Relaxed structures: R-3m Sr2NBr(10-11) on Cc Cu2SiS3(010)

4 cells of Sr2NBr(10-11) on 3 of Cu2SiS3(010), with [01-1-1] along [101]; the film is strained by +0.7% and −3.7% in the plane and +1.0% along its normal. The learned potential PET-MAD placed the film on the substrate, for up to three pairs of terminations. DFT then relaxed up to 6 Å on each side of the interface, with the rest of the substrate held and the rest of the film rigid, and the same atoms of each slab alone.

The interface (24 Br, 48 Cu, 24 N, 72 S, 24 Si and 48 Sr atoms), relaxed in r2SCAN+rVV10:
240
Lattice="4.2906 5.9656 0 -14.5086 5.9656 0 0 0 56" pbc="T T F"
S 0.128 2.326 6.529
S -8.114 8.292 6.529
S -1.847 8.292 6.529
S -10.439 5.192 6.662
S -4.173 5.192 6.662
S 2.093 5.192 6.662
Cu -0.395 0.334 7.408
Si -4.512 3.282 7.376
Si 1.754 3.282 7.376
Cu -8.637 6.299 7.408
Cu -2.371 6.299 7.408
Si -6.488 9.248 7.376
S -3.074 2.322 8.546
Cu -7.054 2.967 8.511
Cu -0.787 2.967 8.511
S -11.316 8.287 8.546
S -5.05 8.287 8.546
Cu -9.03 8.933 8.511
Cu -11.313 5.957 8.637
Cu -5.047 5.957 8.637
Cu 1.22 5.957 8.637
S -7.241 5.27 8.813
S -0.974 5.27 8.813
S -9.216 11.236 8.813
S 0.008 2.228 10.539
Cu -4.102 2.993 10.452
Si -14.412 6.096 10.503
Si -8.145 6.096 10.503
Si -1.879 6.096 10.503
S -8.235 8.194 10.539
S -1.968 8.194 10.539
Cu -12.345 8.959 10.452
Cu -6.078 8.959 10.452
S -10.24 5.309 10.609
S -3.974 5.309 10.609
S 2.293 5.309 10.609
S -7.11 5.3 12.297
S -0.844 5.3 12.297
S -9.086 11.265 12.297
S -3.135 2.234 12.391
Cu -7.253 2.99 12.427
Cu -0.987 2.99 12.427
Si -11.29 6.106 12.396
Si -5.024 6.106 12.396
Si 1.243 6.106 12.396
S -11.377 8.199 12.391
S -5.111 8.199 12.391
Cu -9.229 8.956 12.427
S -10.402 5.275 14.101
S -4.135 5.275 14.101
S 2.131 5.275 14.101
Cu -0.013 0.014 14.168
Cu -8.255 5.98 14.168
Cu -1.989 5.98 14.168
S -0.014 2.292 14.349
Cu -4.134 2.997 14.282
Cu 2.132 2.997 14.282
S -8.257 8.258 14.349
S -1.99 8.258 14.349
Cu -6.11 8.963 14.282
Cu -11.374 5.973 16.023
Cu -5.108 5.973 16.023
Cu 1.159 5.973 16.023
Si -7.169 3.124 16.055
Si -0.903 3.124 16.055
S -7.256 5.216 16.06
S -0.99 5.216 16.06
Si -9.145 9.089 16.055
S -9.232 11.182 16.06
S -2.989 2.317 16.153
S -11.231 8.283 16.153
S -4.965 8.283 16.153
S 0.144 2.317 17.831
S -8.098 8.283 17.831
S -1.832 8.283 17.831
Si -4.036 3.124 17.929
Si 2.231 3.124 17.929
S -10.389 5.216 17.924
S -4.123 5.216 17.924
S 2.143 5.216 17.924
Si -6.012 9.089 17.929
Cu 0.001 0.007 17.96
Cu -8.241 5.973 17.96
Cu -1.975 5.973 17.96
S -3.147 2.292 19.635
S -11.39 8.258 19.635
S -5.123 8.258 19.635
Cu -7.267 2.997 19.701
Cu -1.001 2.997 19.701
Cu -9.243 8.963 19.701
Cu -11.388 5.98 19.816
Cu -5.122 5.98 19.816
Cu 1.145 5.98 19.816
S -7.269 5.275 19.882
S -1.002 5.275 19.882
S -9.244 11.241 19.882
Si 0.085 0.141 21.588
S -0.002 2.234 21.593
Cu -4.12 2.99 21.557
Cu 2.146 2.99 21.557
Si -8.157 6.106 21.588
Si -1.891 6.106 21.588
S -8.244 8.199 21.593
S -1.978 8.199 21.593
Cu -6.096 8.956 21.557
S -10.243 5.3 21.686
S -3.977 5.3 21.686
S 2.289 5.3 21.686
S -7.122 5.296 23.373
S -0.849 5.325 23.392
Si -11.289 6.091 23.45
S -11.379 8.184 23.441
S -5.109 8.192 23.427
S -9.093 11.285 23.389
S -3.11 2.253 23.464
Cu -7.267 3.001 23.485
Cu -0.948 3 23.532
Si -5.025 6.099 23.458
Si 1.257 6.119 23.469
Cu -9.224 8.976 23.519
S -10.416 5.239 25.15
S -4.162 5.265 25.181
S 2.24 5.338 25.166
Cu -8.243 5.947 25.304
Cu -1.995 6.041 25.297
Cu -6.044 8.927 25.347
Cu 0.128 0.186 25.393
S 0.197 2.451 25.414
Cu -4.151 2.954 25.385
S -8.197 8.211 25.4
S -2.061 8.319 25.449
Cu -12.034 8.979 25.551
Si -9.795 9.217 26.327
Cu -5.678 6.276 26.499
Cu 0.884 6.47 26.546
Cu -11.822 6.159 26.634
Si -0.885 3.307 27.023
Si -3.284 8.954 27.046
S -2.878 2.565 27.248
S -0.958 5.395 27.221
S -7.46 5.115 27.318
S -9.352 11.053 27.311
S -5.257 8.3 27.369
S -11.054 8.028 27.589
Br 0.342 2.728 28.904
Br -2.286 8.009 28.992
Sr -5.198 4.754 29.446
Sr -8.212 7.349 29.612
Sr -11.011 10.198 29.792
Sr 0.922 7.29 29.883
N 3.04 6.406 30.95
N -6.134 6.611 30.87
N -8.792 9.47 30.874
N -3.585 3.619 30.971
Sr -13.237 5.984 31.608
Sr -1.244 3.025 31.682
Sr -6.301 9.031 31.651
Sr -3.728 6.098 31.827
Br -10.026 6.063 32.021
Br 1.919 2.981 32.303
Br -0.627 6.011 32.297
Br -3.218 9.044 32.411
Sr -6.934 5.988 33.14
Sr -4.409 3.023 33.206
Sr -9.464 8.928 33.186
Sr 2.462 5.947 33.254
N -1.941 2.466 34.148
N -4.491 5.467 34.146
N -7.053 8.438 34.109
N -9.592 11.405 34.105
Sr 0.428 1.908 35.018
Sr -11.526 4.89 35.018
Sr -2.127 4.89 35.018
Sr -4.681 7.873 35.018
Br -8.382 4.862 35.79
Br 1.018 4.862 35.79
Br -10.936 7.845 35.79
Br -1.537 7.845 35.79
Sr -2.69 1.854 36.561
Sr -5.245 4.837 36.561
Sr -7.799 7.819 36.561
Sr -10.354 10.802 36.561
N -0.296 1.29 37.488
N -2.85 4.272 37.488
N -5.405 7.255 37.488
N -7.959 10.238 37.488
Sr -0.455 3.716 38.41
Sr -12.409 6.699 38.41
Sr -3.009 6.699 38.41
Sr -5.564 9.681 38.41
Br -6.71 3.687 39.181
Br -9.264 6.67 39.181
Br 0.135 6.67 39.181
Br -11.819 9.653 39.181
Sr -1.019 0.679 39.952
Sr -3.573 3.662 39.952
Sr -6.128 6.645 39.952
Sr -8.682 9.628 39.952
N -1.179 3.098 40.879
N -13.133 6.081 40.879
N -3.733 6.081 40.879
N -6.288 9.064 40.879
Sr 1.217 2.541 41.801
Sr -10.737 5.524 41.801
Sr -1.338 5.524 41.801
Sr -3.892 8.507 41.801
Br -5.038 2.513 42.573
Br -7.593 5.496 42.573
Br 1.807 5.496 42.573
Br -10.147 8.478 42.573
Sr -1.901 2.488 43.343
Sr -4.456 5.47 43.343
Sr -7.011 8.453 43.343
Sr -9.565 11.436 43.343
N -11.481 4.91 44.239
N -2.082 4.91 44.239
N 0.48 1.932 44.253
N -4.629 7.897 44.253
Sr -9.075 4.403 45.143
Sr 0.325 4.403 45.143
Sr -11.6 7.34 45.117
Sr -2.201 7.34 45.117
Br -5.926 4.383 46.024
Br -11.035 10.349 46.024
Br -8.435 7.328 46.055
Br 0.965 7.328 46.055
Sr -0.184 1.412 46.703
Sr -5.293 7.378 46.703
Sr -2.807 4.327 46.867
Sr -7.916 10.292 46.867
N -0.234 3.891 47.52
N -12.227 6.854 47.483
N -2.828 6.854 47.483
N -5.343 9.857 47.52
Sr -7.413 3.095 48.499
Sr 1.987 3.095 48.499
Sr -10.089 6.176 48.517
Sr -0.69 6.177 48.517
Br -4.431 3.12 49.519
Br -9.54 9.086 49.519

The strained slab of R-3m Sr2NBr(10-11) alone (24 Br, 24 N and 48 Sr atoms), relaxed in r2SCAN+rVV10:
96
Lattice="4.2906 5.9656 0 -14.5086 5.9656 0 0 0 34.56" pbc="T T F"
Br -11.536 7.23 6.927
Br -2.136 7.23 6.927
Sr -5.89 4.17 7.967
Sr -8.562 7.256 7.989
Sr 0.838 7.257 7.989
Sr -10.999 10.135 7.966
N -3.747 3.502 9.009
N -6.345 6.454 8.965
N 3.055 6.454 8.965
N -8.856 9.467 9.009
Sr -13.177 6.028 9.603
Sr -3.776 6.027 9.604
Sr -1.28 2.99 9.768
Sr -6.389 8.956 9.768
Br 1.863 3.021 10.397
Br -10.055 5.974 10.427
Br -0.655 5.974 10.427
Br -3.246 8.987 10.397
Sr -6.912 5.948 11.323
Sr 2.487 5.948 11.323
Sr -4.385 3.007 11.351
Sr -9.495 8.973 11.351
N -1.946 2.458 12.204
N -4.498 5.445 12.22
N -7.055 8.424 12.204
N -9.608 11.411 12.221
Sr 0.429 1.901 13.116
Sr -11.525 4.884 13.116
Sr -2.125 4.884 13.116
Sr -4.68 7.867 13.116
Br -8.38 4.856 13.888
Br 1.019 4.856 13.888
Br -10.935 7.838 13.888
Br -1.535 7.838 13.888
Sr -2.689 1.848 14.659
Sr -5.243 4.83 14.659
Sr -7.798 7.813 14.659
Sr -10.352 10.796 14.659
N -0.294 1.283 15.586
N -2.849 4.266 15.586
N -5.403 7.249 15.586
N -7.958 10.232 15.586
Sr -0.453 3.71 16.508
Sr -12.408 6.692 16.508
Sr -3.008 6.692 16.508
Sr -5.562 9.675 16.508
Br -6.709 3.681 17.279
Br -9.263 6.664 17.279
Br 0.136 6.664 17.279
Br -11.818 9.647 17.279
Sr -1.017 0.673 18.05
Sr -3.572 3.656 18.05
Sr -6.126 6.639 18.05
Sr -8.681 9.621 18.05
N -1.177 3.092 18.977
N -13.131 6.075 18.977
N -3.732 6.075 18.977
N -6.286 9.057 18.977
Sr 1.218 2.535 19.899
Sr -10.736 5.518 19.899
Sr -1.336 5.518 19.899
Sr -3.891 8.501 19.899
Br -5.037 2.507 20.67
Br -7.592 5.489 20.67
Br 1.808 5.489 20.67
Br -10.146 8.472 20.67
Sr -1.9 2.481 21.441
Sr -4.455 5.464 21.441
Sr -7.009 8.447 21.441
Sr -9.564 11.43 21.441
N -11.48 4.904 22.336
N -2.08 4.904 22.336
N 0.482 1.925 22.351
N -4.627 7.891 22.351
Sr -9.073 4.396 23.241
Sr 0.326 4.397 23.241
Sr -11.599 7.334 23.214
Sr -2.199 7.334 23.214
Br -5.924 4.377 24.121
Br -11.033 10.342 24.121
Br -8.434 7.322 24.153
Br 0.966 7.322 24.153
Sr -0.182 1.406 24.801
Sr -5.291 7.372 24.801
Sr -2.805 4.32 24.965
Sr -7.914 10.286 24.965
N -0.233 3.885 25.617
N -12.226 6.847 25.58
N -2.826 6.847 25.58
N -5.342 9.851 25.617
Sr -7.411 3.089 26.596
Sr 1.988 3.089 26.596
Sr -10.088 6.17 26.615
Sr -0.688 6.17 26.615
Br -4.43 3.114 27.617
Br -9.539 9.079 27.617
